Relaxed structures from a DFT study of a neutral Si atom on P's site in clean InP(001)-2×4 with mixed dimers

They can include metastable forms and reference structures, such as a clean host or a free molecule. Learned potentials proposed many of the starting structures, and made any amorphous part.

A slab (H24In82P81Si, net moment 1 μB), relaxed in r2SCAN+rVV10 with the first 56 atoms held:
188
Lattice="16.6476 0 0 0 16.6476 0 0 0 27.5" pbc="T T F"
H 0.994 0 6
H 3.168 0 6
H 7.33 0 6
H 9.317 0 6
H 11.492 0 6
H 15.654 0 6
H 3.168 4.162 6
H 5.155 4.162 6
H 7.33 4.162 6
H 11.492 4.162 6
H 13.479 4.162 6
H 15.654 4.162 6
H 0.994 8.324 6
H 3.168 8.324 6
H 7.33 8.324 6
H 9.317 8.324 6
H 11.492 8.324 6
H 15.654 8.324 6
H 3.168 12.486 6
H 5.155 12.486 6
H 7.33 12.486 6
H 11.492 12.486 6
H 13.479 12.486 6
H 15.654 12.486 6
P 2.081 0 6.929
P 6.243 0 6.929
P 10.405 0 6.929
P 14.567 0 6.929
P 2.081 4.162 6.929
P 6.243 4.162 6.929
P 10.405 4.162 6.929
P 14.567 4.162 6.929
P 2.081 8.324 6.929
P 6.243 8.324 6.929
P 10.405 8.324 6.929
P 14.567 8.324 6.929
P 2.081 12.486 6.929
P 6.243 12.486 6.929
P 10.405 12.486 6.929
P 14.567 12.486 6.929
In 2.081 2.081 8.4
In 6.243 2.081 8.4
In 10.405 2.081 8.4
In 14.567 2.081 8.4
In 2.081 6.243 8.4
In 6.243 6.243 8.4
In 10.405 6.243 8.4
In 14.567 6.243 8.4
In 2.081 10.405 8.4
In 6.243 10.405 8.4
In 10.405 10.405 8.4
In 14.567 10.405 8.4
In 2.081 14.567 8.4
In 6.243 14.567 8.4
In 10.405 14.567 8.4
In 14.567 14.567 8.4
P 4.173 2.046 9.876
P 12.515 2.048 9.876
P 0.021 2.109 9.872
P 8.344 2.112 9.868
P 0.021 6.215 9.869
P 8.344 6.214 9.867
P 4.175 6.278 9.877
P 12.513 6.279 9.877
P 0.021 10.426 9.874
P 4.173 10.366 9.877
P 8.344 10.434 9.869
P 12.516 10.37 9.876
P 0.021 14.538 9.87
P 8.344 14.538 9.866
P 4.174 14.604 9.877
P 12.514 14.603 9.876
In 0.049 -0.001 11.319
In 8.363 0 11.31
In 4.174 4.161 11.316
In 12.56 4.163 11.312
In 0.049 8.317 11.325
In 8.363 8.322 11.31
In 4.178 12.485 11.308
In 12.568 12.486 11.309
In 4.223 0.003 11.397
In 12.608 0.002 11.39
In 0.098 4.164 11.368
In 8.413 4.164 11.368
In 4.225 8.322 11.398
In 12.608 8.324 11.392
In 0.1 12.483 11.363
In 8.422 12.488 11.365
P 2.106 0 12.841
P 6.313 0.01 12.825
P 10.467 0.005 12.772
P 6.278 4.158 12.762
P 10.502 4.159 12.802
P 14.649 4.17 12.809
P 2.109 8.303 12.847
P 6.315 8.323 12.83
P 10.466 8.33 12.777
P 6.283 12.487 12.752
P 10.513 12.487 12.799
P 14.655 12.491 12.811
P 2.136 4.167 12.862
P 14.676 8.314 12.879
P 2.141 12.485 12.857
P 14.678 16.64 12.873
In 10.483 6.248 14.242
In 6.288 14.548 14.243
In 10.502 14.576 14.243
In 2.095 2.085 14.334
In 6.292 2.107 14.274
In 10.455 2.075 14.257
In 14.69 2.105 14.306
In 6.267 6.214 14.257
In 14.691 6.215 14.341
In 2.104 10.394 14.314
In 6.314 10.434 14.251
In 10.474 10.407 14.253
In 14.694 10.426 14.308
In 14.698 14.543 14.335
In 2.095 14.566 14.333
In 2.095 6.232 14.366
P 4.209 2.128 15.737
P 8.382 2.11 15.721
P 12.562 2.096 15.695
P 8.382 6.215 15.661
P 12.559 6.219 15.733
P 4.226 10.415 15.718
P 12.573 10.425 15.712
P 8.396 10.466 15.711
P 4.214 14.551 15.731
P 8.397 14.555 15.651
P 12.579 14.551 15.734
P 4.214 6.182 15.772
P 0.051 2.105 15.885
P 0.055 6.209 15.936
P 0.071 10.409 15.882
P 0.073 14.561 15.921
In 4.216 0.024 17.141
In 12.607 0.021 17.142
In 4.217 8.314 17.14
In 8.389 8.32 17.064
In 12.61 8.332 17.134
In 8.391 16.625 17.116
In 12.498 4.135 17.206
In 8.348 4.192 17.2
In 4.242 12.476 17.209
In 8.401 12.55 17.201
In 12.538 12.477 17.218
In 4.155 4.132 17.345
In 0.083 0.032 17.399
In 0.077 8.328 17.393
In 0.074 12.466 17.422
In 0.064 4.131 17.492
P 10.464 8.301 18.521
P 6.32 16.582 18.55
P 10.49 16.583 18.54
P 6.349 8.282 18.555
P 6.347 4.159 18.735
P 10.394 4.161 18.693
P 6.348 12.558 18.69
P 10.443 12.56 18.708
P 2.238 8.434 18.847
P 2.238 0.053 18.851
P 14.581 0.068 18.858
P 14.493 4.081 18.874
P 14.573 8.384 18.868
P 2.221 12.434 18.885
P 14.565 12.429 18.883
Si 2.118 4.019 19.083
In 13.539 6.246 19.81
In 3.083 6.252 19.835
In 3.253 14.58 19.821
In 13.546 14.587 19.83
In 13.27 2.044 20.023
In 3.483 10.425 20.006
In 6.469 10.388 20.021
In 10.31 10.38 20.029
In 13.312 10.401 20.011
In 3.467 2.029 20.09
In 6.398 1.969 20.123
In 10.272 1.985 20.062
In 10.699 6.263 20.147
In 5.952 6.257 20.195
In 6.057 14.613 20.29
In 10.733 14.623 20.305
In 8.345 7.563 21.222
In 8.385 15.769 21.365
P 8.378 1.646 21.735
P 8.386 10.063 21.692

A slab (H24In82P81Si, net moment 1 μB), relaxed in r2SCAN+rVV10 with the first 56 atoms held:
188
Lattice="16.6476 0 0 0 16.6476 0 0 0 27.5" pbc="T T F"
H 0.994 0 6
H 3.168 0 6
H 7.33 0 6
H 9.317 0 6
H 11.492 0 6
H 15.654 0 6
H 3.168 4.162 6
H 5.155 4.162 6
H 7.33 4.162 6
H 11.492 4.162 6
H 13.479 4.162 6
H 15.654 4.162 6
H 0.994 8.324 6
H 3.168 8.324 6
H 7.33 8.324 6
H 9.317 8.324 6
H 11.492 8.324 6
H 15.654 8.324 6
H 3.168 12.486 6
H 5.155 12.486 6
H 7.33 12.486 6
H 11.492 12.486 6
H 13.479 12.486 6
H 15.654 12.486 6
P 2.081 0 6.929
P 6.243 0 6.929
P 10.405 0 6.929
P 14.567 0 6.929
P 2.081 4.162 6.929
P 6.243 4.162 6.929
P 10.405 4.162 6.929
P 14.567 4.162 6.929
P 2.081 8.324 6.929
P 6.243 8.324 6.929
P 10.405 8.324 6.929
P 14.567 8.324 6.929
P 2.081 12.486 6.929
P 6.243 12.486 6.929
P 10.405 12.486 6.929
P 14.567 12.486 6.929
In 2.081 2.081 8.4
In 6.243 2.081 8.4
In 10.405 2.081 8.4
In 14.567 2.081 8.4
In 2.081 6.243 8.4
In 6.243 6.243 8.4
In 10.405 6.243 8.4
In 14.567 6.243 8.4
In 2.081 10.405 8.4
In 6.243 10.405 8.4
In 10.405 10.405 8.4
In 14.567 10.405 8.4
In 2.081 14.567 8.4
In 6.243 14.567 8.4
In 10.405 14.567 8.4
In 14.567 14.567 8.4
P 4.17 2.038 9.869
P 12.518 2.041 9.871
P 0.021 2.108 9.873
P 8.344 2.116 9.871
P 0.02 6.216 9.87
P 8.344 6.215 9.871
P 4.173 6.279 9.875
P 12.515 6.279 9.877
P 0.021 10.427 9.874
P 4.17 10.373 9.871
P 8.344 10.431 9.871
P 12.518 10.375 9.872
P 0.021 14.536 9.872
P 8.344 14.537 9.87
P 4.175 14.601 9.878
P 12.514 14.601 9.879
In 8.369 0.002 11.309
In 4.179 4.155 11.302
In 12.558 4.156 11.305
In 0.045 8.32 11.324
In 8.369 8.321 11.325
In 4.184 12.484 11.312
In 12.555 12.484 11.313
In 0.045 16.645 11.318
In 4.232 0.001 11.393
In 12.604 0.001 11.393
In 0.094 4.165 11.366
In 8.418 4.168 11.382
In 4.228 8.33 11.388
In 12.607 8.331 11.387
In 0.095 12.481 11.368
In 8.419 12.484 11.369
P 6.318 0.006 12.829
P 10.468 0.006 12.784
P 6.264 4.161 12.752
P 10.521 4.163 12.8
P 14.648 4.173 12.81
P 2.11 8.311 12.839
P 6.301 8.327 12.822
P 10.485 8.329 12.775
P 6.282 12.482 12.768
P 10.505 12.483 12.814
P 14.646 12.484 12.814
P 2.11 16.641 12.834
P 2.139 4.173 12.853
P 14.676 8.312 12.881
P 2.141 12.483 12.857
P 14.676 16.642 12.877
In 2.096 2.085 14.305
In 6.325 2.115 14.259
In 10.454 2.088 14.26
In 14.683 2.111 14.305
In 2.09 6.24 14.348
In 6.304 6.219 14.27
In 10.475 6.25 14.27
In 14.69 6.215 14.346
In 2.101 10.395 14.315
In 6.325 10.419 14.264
In 10.454 10.393 14.264
In 14.678 10.421 14.315
In 6.288 14.547 14.251
In 14.682 14.539 14.33
In 2.098 14.563 14.33
In 10.491 14.575 14.252
P 4.214 2.099 15.71
P 8.39 2.086 15.744
P 12.566 2.098 15.71
Si 8.389 6.224 15.69
P 4.221 10.415 15.728
P 12.559 10.415 15.728
P 4.21 14.545 15.744
P 12.57 14.546 15.743
P 8.39 14.555 15.675
P 4.198 6.216 15.753
P 12.583 6.217 15.751
P 8.39 10.485 15.75
P 0.066 2.094 15.875
P 0.066 6.228 15.931
P 0.066 10.413 15.881
P 0.066 14.552 15.904
In 4.194 0.018 17.146
In 12.6 0.017 17.147
In 8.386 8.318 17.084
In 8.387 16.619 17.133
In 4.231 4.135 17.228
In 12.539 4.136 17.225
In 8.395 4.201 17.187
In 4.192 8.325 17.159
In 12.601 8.324 17.159
In 4.233 12.467 17.228
In 12.535 12.468 17.226
In 8.394 12.557 17.226
In 0.064 0.013 17.377
In 0.07 4.137 17.432
In 0.065 8.34 17.394
In 0.071 12.47 17.419
P 6.321 8.338 18.593
P 10.462 8.338 18.58
P 6.294 16.577 18.573
P 10.49 16.577 18.564
P 6.352 4.13 18.72
P 10.428 4.129 18.727
P 6.334 12.57 18.721
P 10.445 12.568 18.728
P 2.201 0.064 18.842
P 14.584 0.061 18.852
P 2.211 4.069 18.913
P 14.566 4.07 18.903
P 2.203 8.408 18.874
P 14.582 8.404 18.883
P 2.209 12.43 18.894
P 14.569 12.43 18.883
In 3.166 6.25 19.811
In 13.61 6.246 19.813
In 3.221 14.588 19.831
In 13.559 14.583 19.833
In 3.463 2.03 20.071
In 6.487 1.978 20.087
In 10.301 1.973 20.088
In 13.321 2.032 20.067
In 6.004 6.25 20.123
In 10.772 6.255 20.119
In 3.451 10.418 20.069
In 6.468 10.418 20.075
In 10.327 10.41 20.076
In 13.335 10.419 20.061
In 6.029 14.617 20.326
In 10.751 14.621 20.323
In 8.391 7.575 21.186
In 8.39 15.74 21.381
P 8.395 10.06 21.725
P 8.393 1.628 21.753

A slab (H24In82P81Si, net moment 1 μB), relaxed in r2SCAN+rVV10 with the first 56 atoms held:
188
Lattice="16.6476 0 0 0 16.6476 0 0 0 27.5" pbc="T T F"
H 0.994 0 6
H 3.168 0 6
H 7.33 0 6
H 9.317 0 6
H 11.492 0 6
H 15.654 0 6
H 3.168 4.162 6
H 5.155 4.162 6
H 7.33 4.162 6
H 11.492 4.162 6
H 13.479 4.162 6
H 15.654 4.162 6
H 0.994 8.324 6
H 3.168 8.324 6
H 7.33 8.324 6
H 9.317 8.324 6
H 11.492 8.324 6
H 15.654 8.324 6
H 3.168 12.486 6
H 5.155 12.486 6
H 7.33 12.486 6
H 11.492 12.486 6
H 13.479 12.486 6
H 15.654 12.486 6
P 2.081 0 6.929
P 6.243 0 6.929
P 10.405 0 6.929
P 14.567 0 6.929
P 2.081 4.162 6.929
P 6.243 4.162 6.929
P 10.405 4.162 6.929
P 14.567 4.162 6.929
P 2.081 8.324 6.929
P 6.243 8.324 6.929
P 10.405 8.324 6.929
P 14.567 8.324 6.929
P 2.081 12.486 6.929
P 6.243 12.486 6.929
P 10.405 12.486 6.929
P 14.567 12.486 6.929
In 2.081 2.081 8.4
In 6.243 2.081 8.4
In 10.405 2.081 8.4
In 14.567 2.081 8.4
In 2.081 6.243 8.4
In 6.243 6.243 8.4
In 10.405 6.243 8.4
In 14.567 6.243 8.4
In 2.081 10.405 8.4
In 6.243 10.405 8.4
In 10.405 10.405 8.4
In 14.567 10.405 8.4
In 2.081 14.567 8.4
In 6.243 14.567 8.4
In 10.405 14.567 8.4
In 14.567 14.567 8.4
P 4.174 2.045 9.875
P 12.516 2.043 9.874
P 0.021 2.099 9.869
P 8.343 2.117 9.872
P 0.021 6.212 9.867
P 8.344 6.213 9.87
P 4.175 6.276 9.877
P 12.513 6.276 9.877
P 0.02 10.425 9.869
P 4.172 10.373 9.871
P 8.344 10.43 9.87
P 12.517 10.373 9.872
P 0.02 14.536 9.867
P 8.344 14.54 9.869
P 4.176 14.604 9.877
P 12.512 14.602 9.878
In 8.366 0.003 11.312
In 4.186 4.159 11.317
In 12.553 4.157 11.314
In 0.044 8.316 11.318
In 8.368 8.318 11.325
In 4.184 12.485 11.311
In 12.551 12.485 11.312
In 0.044 16.64 11.32
In 4.231 0.003 11.398
In 12.599 0.002 11.396
In 0.095 4.156 11.357
In 8.416 4.17 11.384
In 4.226 8.328 11.389
In 12.605 8.328 11.388
In 0.093 12.482 11.359
In 8.416 12.485 11.366
P 6.319 0.013 12.833
P 10.462 0.012 12.788
P 2.135 4.158 12.847
P 6.277 4.169 12.775
P 10.509 4.165 12.814
P 14.651 4.159 12.802
P 2.106 8.305 12.832
P 6.303 8.326 12.823
P 10.48 8.325 12.778
P 2.137 12.483 12.845
P 6.282 12.485 12.765
P 10.5 12.483 12.81
P 14.647 12.483 12.802
P 2.108 16.635 12.834
P 14.676 8.306 12.874
P 14.674 16.637 12.875
In 2.094 2.076 14.311
In 6.328 2.115 14.281
In 10.447 2.088 14.279
In 14.682 2.103 14.309
In 2.079 6.228 14.334
In 6.28 6.236 14.295
In 14.699 6.203 14.332
In 10.492 6.258 14.29
In 2.095 10.394 14.301
In 6.317 10.422 14.263
In 10.455 10.394 14.264
In 14.678 10.42 14.3
In 6.287 14.549 14.251
In 14.68 14.532 14.326
In 2.094 14.555 14.328
In 10.486 14.575 14.251
P 4.211 2.096 15.713
P 12.565 2.093 15.71
P 4.177 6.198 15.743
Si 8.391 6.196 15.711
P 12.599 6.194 15.737
P 4.209 10.414 15.708
P 12.565 10.412 15.707
P 8.386 10.478 15.747
P 4.208 14.541 15.736
P 12.567 14.541 15.734
P 8.387 14.553 15.674
P 8.388 2.098 15.772
P 0.063 2.082 15.875
P 0.065 6.21 15.919
P 0.063 10.403 15.865
P 0.063 14.539 15.901
In 4.19 0.011 17.143
In 12.598 0.01 17.144
In 4.181 8.319 17.131
In 8.377 8.339 17.114
In 12.602 8.314 17.125
In 8.385 16.614 17.141
In 4.24 4.126 17.243
In 12.526 4.125 17.238
In 4.236 12.46 17.215
In 12.525 12.46 17.21
In 8.389 12.557 17.23
In 8.392 4.199 17.263
In 0.06 -0.001 17.378
In 0.068 4.125 17.438
In 0.062 8.328 17.374
In 0.067 12.452 17.41
P 10.491 8.225 18.541
P 6.281 8.23 18.558
P 6.287 16.556 18.57
P 10.492 16.555 18.561
P 6.328 12.525 18.717
P 10.443 12.523 18.722
P 2.198 0.05 18.836
P 14.58 0.046 18.847
P 6.324 4.161 18.763
P 10.453 4.157 18.769
P 2.198 8.364 18.839
P 14.576 8.36 18.841
P 2.211 4.076 18.905
P 14.561 4.074 18.893
P 2.213 12.417 18.878
P 14.558 12.417 18.866
In 3.224 6.237 19.83
In 13.548 6.231 19.826
In 3.224 14.575 19.823
In 13.547 14.57 19.825
In 6.468 10.326 20.016
In 10.31 10.317 20.01
In 3.442 10.367 19.994
In 13.331 10.367 19.979
In 3.449 2.035 20.06
In 6.478 1.976 20.069
In 10.3 1.968 20.068
In 13.328 2.035 20.06
In 6.037 6.251 20.315
In 10.734 6.255 20.308
In 6.03 14.585 20.319
In 10.739 14.587 20.316
In 8.385 7.416 21.336
In 8.384 15.728 21.367
P 8.389 1.613 21.731
P 8.391 9.956 21.655

A slab (H24In82P81Si, net moment 1 μB), relaxed in r2SCAN+rVV10 with the first 56 atoms held:
188
Lattice="16.6476 0 0 0 16.6476 0 0 0 27.5" pbc="T T F"
H 0.994 0 6
H 3.168 0 6
H 7.33 0 6
H 9.317 0 6
H 11.492 0 6
H 15.654 0 6
H 3.168 4.162 6
H 5.155 4.162 6
H 7.33 4.162 6
H 11.492 4.162 6
H 13.479 4.162 6
H 15.654 4.162 6
H 0.994 8.324 6
H 3.168 8.324 6
H 7.33 8.324 6
H 9.317 8.324 6
H 11.492 8.324 6
H 15.654 8.324 6
H 3.168 12.486 6
H 5.155 12.486 6
H 7.33 12.486 6
H 11.492 12.486 6
H 13.479 12.486 6
H 15.654 12.486 6
P 2.081 0 6.929
P 6.243 0 6.929
P 10.405 0 6.929
P 14.567 0 6.929
P 2.081 4.162 6.929
P 6.243 4.162 6.929
P 10.405 4.162 6.929
P 14.567 4.162 6.929
P 2.081 8.324 6.929
P 6.243 8.324 6.929
P 10.405 8.324 6.929
P 14.567 8.324 6.929
P 2.081 12.486 6.929
P 6.243 12.486 6.929
P 10.405 12.486 6.929
P 14.567 12.486 6.929
In 2.081 2.081 8.4
In 6.243 2.081 8.4
In 10.405 2.081 8.4
In 14.567 2.081 8.4
In 2.081 6.243 8.4
In 6.243 6.243 8.4
In 10.405 6.243 8.4
In 14.567 6.243 8.4
In 2.081 10.405 8.4
In 6.243 10.405 8.4
In 10.405 10.405 8.4
In 14.567 10.405 8.4
In 2.081 14.567 8.4
In 6.243 14.567 8.4
In 10.405 14.567 8.4
In 14.567 14.567 8.4
P 4.173 2.05 9.877
P 12.515 2.046 9.877
P 0.017 2.103 9.867
P 8.347 2.109 9.865
P 0.018 6.217 9.867
P 8.346 6.215 9.867
P 4.175 6.279 9.879
P 12.513 6.28 9.879
P 0.017 10.434 9.868
P 4.174 10.363 9.877
P 8.346 10.439 9.865
P 12.515 10.37 9.877
P 0.021 14.537 9.871
P 8.344 14.537 9.869
P 4.175 14.602 9.878
P 12.514 14.602 9.879
In 8.364 0.001 11.309
In 4.179 4.164 11.325
In 12.559 4.162 11.313
In 0.048 8.326 11.316
In 8.363 8.328 11.307
In 4.179 12.481 11.309
In 12.562 12.485 11.313
In 0.05 16.645 11.318
In 4.227 0.003 11.392
In 12.61 0.002 11.393
In 0.094 4.16 11.356
In 8.414 4.161 11.364
In 4.227 8.321 11.409
In 12.608 8.326 11.395
In 0.1 12.483 11.366
In 8.415 12.486 11.369
P 6.315 0.009 12.827
P 10.469 0.004 12.777
P 2.122 4.175 12.847
P 6.293 4.168 12.759
P 10.504 4.16 12.804
P 14.649 4.172 12.809
P 2.094 8.309 12.833
P 6.329 8.322 12.826
P 10.468 8.331 12.779
P 6.279 12.48 12.765
P 10.506 12.486 12.807
P 14.653 12.487 12.813
P 2.108 16.643 12.838
P 14.677 8.313 12.88
P 2.141 12.481 12.86
P 14.681 16.641 12.879
In 10.496 6.25 14.246
In 6.287 14.547 14.243
In 10.495 14.575 14.25
In 2.103 2.094 14.307
In 6.294 2.117 14.26
In 10.46 2.077 14.257
In 14.694 2.111 14.306
In 6.245 6.222 14.284
In 14.683 6.215 14.343
In 2.111 10.386 14.317
In 6.297 10.417 14.263
In 10.462 10.403 14.26
In 14.693 10.423 14.312
In 14.695 14.539 14.333
In 2.099 14.564 14.33
In 2.114 6.241 14.369
P 4.205 2.08 15.733
P 8.382 2.104 15.719
P 12.569 2.096 15.704
P 8.401 6.224 15.652
P 12.563 6.218 15.747
P 12.568 10.422 15.715
P 8.384 10.461 15.724
P 4.215 14.547 15.734
P 12.577 14.546 15.737
P 8.391 14.555 15.666
Si 4.203 6.215 15.802
P 4.216 10.439 15.751
P 0.069 2.098 15.881
P 0.043 6.227 15.928
P 0.073 10.409 15.886
P 0.073 14.552 15.919
In 4.199 0.001 17.144
In 12.603 0.015 17.141
In 8.381 8.311 17.077
In 12.601 8.334 17.141
In 8.385 16.628 17.125
In 4.198 4.13 17.248
In 12.529 4.134 17.216
In 8.378 4.2 17.174
In 4.156 8.336 17.173
In 4.24 12.489 17.227
In 8.394 12.544 17.212
In 12.538 12.471 17.22
In 0.075 0.021 17.387
In 0.07 4.145 17.438
In 0.068 8.333 17.399
In 0.082 12.462 17.427
P 10.459 8.307 18.539
P 10.488 16.58 18.547
P 6.341 8.331 18.584
P 6.303 16.578 18.569
P 6.363 4.132 18.715
P 10.412 4.157 18.696
P 6.345 12.571 18.714
P 10.442 12.555 18.713
P 2.215 0.06 18.853
P 14.582 0.061 18.856
P 14.546 4.082 18.895
P 2.168 8.435 18.934
P 14.565 8.394 18.872
P 2.224 12.433 18.904
P 14.568 12.427 18.886
P 2.172 4.042 18.975
In 3.158 6.248 19.765
In 13.563 6.248 19.809
In 3.237 14.588 19.843
In 13.55 14.581 19.831
In 13.304 2.041 20.031
In 3.475 10.413 20.047
In 13.316 10.408 20.023
In 3.483 2.038 20.053
In 6.503 1.982 20.085
In 10.302 1.984 20.065
In 5.991 6.25 20.113
In 6.486 10.416 20.067
In 10.321 10.385 20.052
In 10.723 6.26 20.15
In 6.048 14.616 20.321
In 10.74 14.615 20.304
In 8.371 7.58 21.196
In 8.398 15.751 21.378
P 8.407 10.07 21.728
P 8.412 1.635 21.751

A slab (H24In82P81Si, net moment 0.6 μB), relaxed in r2SCAN+rVV10 with the first 56 atoms held:
188
Lattice="16.6476 0 0 0 16.6476 0 0 0 27.5" pbc="T T F"
H 0.994 0 6
H 3.168 0 6
H 7.33 0 6
H 9.317 0 6
H 11.492 0 6
H 15.654 0 6
H 3.168 4.162 6
H 5.155 4.162 6
H 7.33 4.162 6
H 11.492 4.162 6
H 13.479 4.162 6
H 15.654 4.162 6
H 0.994 8.324 6
H 3.168 8.324 6
H 7.33 8.324 6
H 9.317 8.324 6
H 11.492 8.324 6
H 15.654 8.324 6
H 3.168 12.486 6
H 5.155 12.486 6
H 7.33 12.486 6
H 11.492 12.486 6
H 13.479 12.486 6
H 15.654 12.486 6
P 2.081 0 6.929
P 6.243 0 6.929
P 10.405 0 6.929
P 14.567 0 6.929
P 2.081 4.162 6.929
P 6.243 4.162 6.929
P 10.405 4.162 6.929
P 14.567 4.162 6.929
P 2.081 8.324 6.929
P 6.243 8.324 6.929
P 10.405 8.324 6.929
P 14.567 8.324 6.929
P 2.081 12.486 6.929
P 6.243 12.486 6.929
P 10.405 12.486 6.929
P 14.567 12.486 6.929
In 2.081 2.081 8.4
In 6.243 2.081 8.4
In 10.405 2.081 8.4
In 14.567 2.081 8.4
In 2.081 6.243 8.4
In 6.243 6.243 8.4
In 10.405 6.243 8.4
In 14.567 6.243 8.4
In 2.081 10.405 8.4
In 6.243 10.405 8.4
In 10.405 10.405 8.4
In 14.567 10.405 8.4
In 2.081 14.567 8.4
In 6.243 14.567 8.4
In 10.405 14.567 8.4
In 14.567 14.567 8.4
P 4.177 2.04 9.872
P 12.512 2.043 9.874
P 0.02 2.107 9.871
P 8.344 2.109 9.868
P 0.021 6.216 9.869
P 8.344 6.213 9.867
P 4.178 6.276 9.876
P 12.51 6.277 9.876
P 0.02 10.423 9.87
P 4.177 10.372 9.873
P 8.343 10.433 9.868
P 12.511 10.374 9.873
P 0.021 14.54 9.868
P 8.344 14.536 9.869
P 4.176 14.6 9.878
P 12.511 14.602 9.878
In 0.042 -0.002 11.319
In 8.366 -0.001 11.313
In 4.181 4.155 11.31
In 12.556 4.158 11.313
In 0.043 8.317 11.333
In 8.365 8.322 11.312
In 4.176 12.483 11.315
In 12.557 12.485 11.315
In 4.223 0 11.397
In 12.605 0.002 11.396
In 0.09 4.165 11.371
In 8.417 4.162 11.368
In 4.224 8.327 11.392
In 12.599 8.329 11.389
In 0.09 12.482 11.357
In 8.415 12.485 11.369
P 6.316 0.006 12.829
P 10.464 0.006 12.786
P 2.149 4.166 12.84
P 6.285 4.16 12.764
P 10.499 4.16 12.809
P 14.636 4.171 12.801
P 2.119 8.305 12.829
P 6.316 8.324 12.828
P 10.46 8.324 12.784
P 2.132 12.483 12.85
P 6.28 12.479 12.766
P 10.5 12.478 12.81
P 14.648 12.488 12.806
P 2.104 16.638 12.836
P 14.658 8.31 12.869
P 14.675 16.643 12.878
In 2.078 2.088 14.308
In 6.308 2.108 14.271
In 10.463 2.082 14.273
In 14.693 2.117 14.308
In 6.291 6.22 14.261
In 10.479 6.247 14.262
In 2.077 10.39 14.306
In 6.307 10.421 14.27
In 10.461 10.395 14.271
In 14.689 10.419 14.303
In 6.28 14.545 14.251
In 14.686 14.538 14.33
In 2.083 14.559 14.33
In 10.49 14.57 14.251
In 2.068 6.23 14.359
In 14.7 6.214 14.358
P 4.201 2.1 15.709
P 8.385 2.121 15.742
P 12.571 2.102 15.709
P 4.223 6.207 15.732
P 8.385 6.222 15.69
P 12.548 6.211 15.732
P 4.2 10.415 15.708
P 8.384 10.441 15.741
P 12.569 10.416 15.708
P 4.202 14.539 15.735
P 8.386 14.547 15.669
P 12.569 14.54 15.734
P 0.062 2.069 15.889
Si 0.062 6.217 15.946
P 0.058 10.433 15.885
P 0.061 14.548 15.916
In 4.186 0.012 17.135
In 12.597 0.014 17.134
In 4.177 8.322 17.134
In 8.381 8.307 17.135
In 12.601 8.324 17.137
In 8.382 16.627 17.122
In 4.231 4.14 17.231
In 12.53 4.143 17.228
In 8.388 4.206 17.238
In 4.232 12.46 17.217
In 8.388 12.535 17.22
In 12.524 12.46 17.216
In 0.06 0.006 17.387
In 0.07 4.141 17.436
In 0.051 8.334 17.38
In 0.063 12.468 17.427
P 10.487 8.258 18.549
P 6.292 16.57 18.55
P 10.484 16.575 18.539
P 6.283 8.25 18.557
P 6.331 4.195 18.728
P 10.438 4.198 18.734
P 6.332 12.531 18.71
P 10.434 12.532 18.718
P 2.208 0.053 18.846
P 14.566 0.054 18.853
P 2.226 4.063 18.92
P 14.545 4.07 18.908
P 2.209 8.389 18.858
P 14.558 8.394 18.873
P 2.217 12.416 18.89
P 14.547 12.417 18.881
In 3.22 6.245 19.82
In 13.545 6.244 19.823
In 3.235 14.575 19.822
In 13.535 14.573 19.821
In 3.478 2.044 20.029
In 6.468 1.998 20.046
In 10.305 1.995 20.044
In 13.296 2.051 20.021
In 6.466 10.34 20.031
In 10.308 10.337 20.038
In 3.467 10.373 20.006
In 13.298 10.379 20.01
In 6.032 6.27 20.307
In 10.731 6.281 20.302
In 6.043 14.597 20.301
In 10.726 14.605 20.296
In 8.38 7.446 21.328
In 8.385 15.762 21.346
P 8.386 1.646 21.697
P 8.383 9.981 21.681
